Relaxed crystal structures

ScRuSn2 (P-3m1), relaxed in r2SCAN:
{"group": "P-3m1", "cell": {"a": 3.364, "c": 8.401}, "sites": [["Sc", "1a", 0, 0, 0], ["Ru", "1b", 0, 0, 0.5], ["Sn", "2d", "1/3", "2/3", 0.2779]]}

ScRuSn2 (Cmcm), relaxed in r2SCAN:
{"group": "Cmcm", "cell": {"a": 4.201, "b": 10.341, "c": 7.455}, "sites": [["Sc", "4c", 0, 0.0723, 0.25], ["Ru", "4c", 0, 0.7894, 0.25], ["Sn", "8f", 0, 0.3616, 0.043]]}

ScRuSn2 (Cmce), relaxed in r2SCAN:
{"group": "Cmce", "cell": {"a": 13.089, "b": 7.013, "c": 7.07}, "sites": [["Ru", "8d", 0.1278, 0, 0], ["Sc", "8f", 0, 0.1721, 0.3164], ["Sn", "16g", 0.1651, 0.356, 0.1318]]}

RuInSn2 (I4/mmm), no spin, relaxed in r2SCAN:
{"group": "I4/mmm", "cell": {"a": 4.48, "c": 18.283}, "sites": [["Ru", "4e", 0, 0, 0.0855], ["In", "4c", 0, 0.5, 0], ["Sn", "8g", 0, 0.5, 0.1702]]}

ScRuSn2 (Pnma), relaxed in r2SCAN:
{"group": "Pnma", "cell": {"a": 6.981, "b": 4.509, "c": 10.588}, "sites": [["Sc", "4c", 0.3087, 0.25, 0.3336], ["Sn", "4c", 0.2495, 0.25, 0.0301], ["Ru", "4c", 0.9141, 0.25, 0.9085], ["Sn", "4c", 0.5326, 0.25, 0.8271]]}

ScRuSn2 (Pbam), relaxed in r2SCAN:
{"group": "Pbam", "cell": {"a": 9.916, "b": 10.969, "c": 8.798}, "sites": [["Ru", "4e", 0, 0, 0.2426], ["Ru", "8i", 0.0988, 0.2568, 0.2457], ["Sc", "8i", 0.3217, 0.0428, 0.239], ["Sc", "4g", 0.332, 0.3241, 0], ["Sn", "8i", 0.3473, 0.314, 0.3343], ["Sn", "4g", 0.1318, 0.1002, 0], ["Sn", "4g", 0.0323, 0.376, 0], ["Sn", "4h", 0.1325, 0.0908, 0.5], ["Sn", "4h", 0.0536, 0.3781, 0.5]]}

ScRuSn2 (Immm), relaxed in r2SCAN:
{"group": "Immm", "cell": {"a": 18.847, "b": 8.717, "c": 5.835}, "sites": [["Ru", "8k", 0.25, 0.25, 0.25], ["Ru", "4g", 0, 0.2505, 0], ["Sc", "8n", 0.4031, 0.2639, 0], ["Sc", "4e", 0.1455, 0, 0], ["Sn", "8n", 0.1375, 0.3358, 0], ["Sn", "4f", 0.2951, 0.5, 0], ["Sn", "4e", 0.3024, 0, 0], ["Sn", "4i", 0, 0, 0.2579], ["Sn", "4j", 0.5, 0, 0.2385]]}

ScRuSn2 (Pnma), relaxed in r2SCAN:
{"group": "Pbnm", "cell": {"a": 9.903, "b": 11.015, "c": 8.779}, "sites": [["Ru", "4a", 0, 0, 0], ["Ru", "8d", 0.0951, 0.2576, -0.0046], ["Sc", "8d", 0.3216, 0.0446, -0.0014], ["Sc", "4c", 0.329, 0.3254, 0.75], ["Sn", "8d", 0.3415, 0.3169, 0.0854], ["Sn", "4c", 0.1323, 0.0978, 0.75], ["Sn", "4c", 0.1306, 0.0975, 0.25], ["Sn", "4c", 0.0318, 0.3799, 0.75], ["Sn", "4c", 0.031, 0.3704, 0.25]]}

ScRuSn2 (Pnma), relaxed in r2SCAN:
{"group": "Pnma", "cell": {"a": 7.108, "b": 8.224, "c": 5.591}, "sites": [["Sc", "4c", 0.0146, 0.25, 0.4126], ["Ru", "4c", 0.8901, 0.25, 0.9326], ["Sn", "8d", 0.179, 0.0428, 0.8485]]}

ScRuSn2 (P42/mnm), relaxed in r2SCAN:
{"group": "P4_2/mnm", "cell": {"a": 7.251, "c": 6.694}, "sites": [["Sc", "4c", 0, 0.5, 0], ["Ru", "4f", 0.3576, 0.3576, 0], ["Sn", "8j", 0.1721, 0.1721, 0.2742]]}

ScRuSn2 (P4/nmm), relaxed in r2SCAN:
{"group": "P4/nmm", "origin": 2, "cell": {"a": 4.358, "c": 8.814}, "sites": [["Sn", "2a", 0.75, 0.25, 0], ["Ru", "2b", 0.75, 0.25, 0.5], ["Sc", "2c", 0.25, 0.25, 0.2913], ["Sn", "2c", 0.25, 0.25, 0.6732]]}

ScRuSn2 (Pnnm), relaxed in r2SCAN:
{"group": "Pnnm", "cell": {"a": 9.919, "b": 11.023, "c": 8.765}, "sites": [["Ru", "4e", 0, 0, 0.2523], ["Ru", "8h", 0.0924, 0.2575, 0.2505], ["Sc", "8h", 0.3219, 0.0462, 0.2516], ["Sc", "4g", 0.3308, 0.3237, 0], ["Sn", "8h", 0.3406, 0.318, 0.3358], ["Sn", "4g", 0.1305, 0.1007, 0], ["Sn", "4g", 0.04, 0.379, 0], ["Sn", "4g", 0.1268, 0.0984, 0.5], ["Sn", "4g", 0.0243, 0.3753, 0.5]]}

YRuSn2 (Cmcm), no spin, relaxed in r2SCAN:
{"group": "Cmcm", "cell": {"a": 4.344, "b": 10.729, "c": 7.424}, "sites": [["Y", "4c", 0, 0.0716, 0.25], ["Ru", "4c", 0, 0.7904, 0.25], ["Sn", "8f", 0, 0.3584, 0.0464]]}

YRuSn2 (Pbam), no spin, relaxed in r2SCAN:
{"group": "Pbam", "cell": {"a": 10.179, "b": 11.291, "c": 8.951}, "sites": [["Ru", "4e", 0, 0, 0.2456], ["Ru", "8i", 0.0908, 0.2569, 0.2482], ["Y", "8i", 0.3228, 0.0482, 0.2441], ["Y", "4g", 0.3331, 0.3226, 0], ["Sn", "8i", 0.3424, 0.3196, 0.3386], ["Sn", "4g", 0.1256, 0.1026, 0], ["Sn", "4g", 0.0363, 0.3767, 0], ["Sn", "4h", 0.1199, 0.098, 0.5], ["Sn", "4h", 0.0428, 0.3736, 0.5]]}

ScRuSn2 (I4/mmm), relaxed in r2SCAN:
{"group": "I4/mmm", "cell": {"a": 4.356, "c": 17.444}, "sites": [["Ru", "4c", 0, 0.5, 0], ["Sn", "4d", 0, 0.5, 0.25], ["Sn", "4e", 0, 0, 0.0931], ["Sc", "4e", 0, 0, 0.3997]]}

ScRuSn2 (Cmcm), relaxed in r2SCAN:
{"group": "Cmcm", "cell": {"a": 4.369, "b": 199.083, "c": 4.373}, "sites": [["Sn", "4c", 0, 0.0043, 0.25], ["Sn", "4c", 0.5, 0.0131, 0.25], ["Sn", "4c", 0.5, 0.0218, 0.75], ["Sn", "4c", 0, 0.0305, 0.75], ["Sn", "4c", 0, 0.0392, 0.25], ["Sn", "4c", 0.5, 0.0479, 0.25], ["Sn", "4c", 0.5, 0.0566, 0.75], ["Sn", "4c", 0, 0.0653, 0.75], ["Sn", "4c", 0, 0.0741, 0.25], ["Sn", "4c", 0.5, 0.0832, 0.25], ["Ru", "4c", 0.5, 0.1032, 0.25], ["Ru", "4c", 0, 0.1028, 0.75], ["Ru", "4c", 0.5, 0.1357, 0.25], ["Ru", "4c", 0, 0.1357, 0.75], ["Ru", "4c", 0.5, 0.1683, 0.25], ["Ru", "4c", 0, 0.1683, 0.75], ["Ru", "4c", 0.5, 0.201, 0.25], ["Ru", "4c", 0, 0.201, 0.75], ["Ru", "4c", 0.5, 0.2337, 0.25], ["Ru", "4c", 0, 0.2337, 0.75], ["Sn", "4c", 0.5, 0.0947, 0.75], ["Sc", "4c", 0, 0.0947, 0.25], ["Sn", "4c", 0.5, 0.1115, 0.75], ["Sc", "4c", 0, 0.1115, 0.25], ["Sc", "4c", 0.5, 0.1273, 0.75], ["Sn", "4c", 0, 0.1273, 0.25], ["Sc", "4c", 0.5, 0.1441, 0.75], ["Sn", "4c", 0, 0.1441, 0.25], ["Sn", "4c", 0.5, 0.16, 0.75], ["Sc", "4c", 0, 0.1599, 0.25], ["Sn", "4c", 0.5, 0.1767, 0.75], ["Sc", "4c", 0, 0.1767, 0.25], ["Sc", "4c", 0.5, 0.1926, 0.75], ["Sn", "4c", 0, 0.1926, 0.25], ["Sc", "4c", 0.5, 0.2094, 0.75], ["Sn", "4c", 0, 0.2094, 0.25], ["Sn", "4c", 0.5, 0.2253, 0.75], ["Sc", "4c", 0, 0.2253, 0.25], ["Sn", "4c", 0.5, 0.242, 0.75], ["Sc", "4c", 0, 0.2421, 0.25]]}

ScRuSn2 (Cmce), relaxed in r2SCAN:
{"group": "Cmce", "cell": {"a": 4.714, "b": 8.423, "c": 17.584}, "sites": [["Sc", "8f", 0, 0.1685, 0.1385], ["Ru", "8f", 0, 0.1751, 0.8144], ["Sn", "8f", 0, 0.0005, 0.3084], ["Sn", "8f", 0, 0.1645, 0.9633]]}

ScRhSn2 (Pbam), no spin, relaxed in r2SCAN:
{"group": "Pbam", "cell": {"a": 10.059, "b": 10.886, "c": 8.799}, "sites": [["Rh", "4e", 0, 0, 0.2469], ["Rh", "8i", 0.11, 0.2536, 0.2527], ["Sc", "8i", 0.3214, 0.0383, 0.2256], ["Sc", "4g", 0.3295, 0.3218, 0], ["Sn", "8i", 0.3587, 0.306, 0.3369], ["Sn", "4g", 0.1252, 0.0984, 0], ["Sn", "4g", 0.0353, 0.3721, 0], ["Sn", "4h", 0.1407, 0.0845, 0.5], ["Sn", "4h", 0.0804, 0.3897, 0.5]]}

ScRhSn2 (Cmce), no spin, relaxed in r2SCAN:
{"group": "Cmce", "cell": {"a": 4.745, "b": 8.505, "c": 17.385}, "sites": [["Sc", "8f", 0, 0.1681, 0.1389], ["Rh", "8f", 0, 0.1801, 0.8163], ["Sn", "8f", 0, -0.0025, 0.3103], ["Sn", "8f", 0, 0.1639, 0.9656]]}
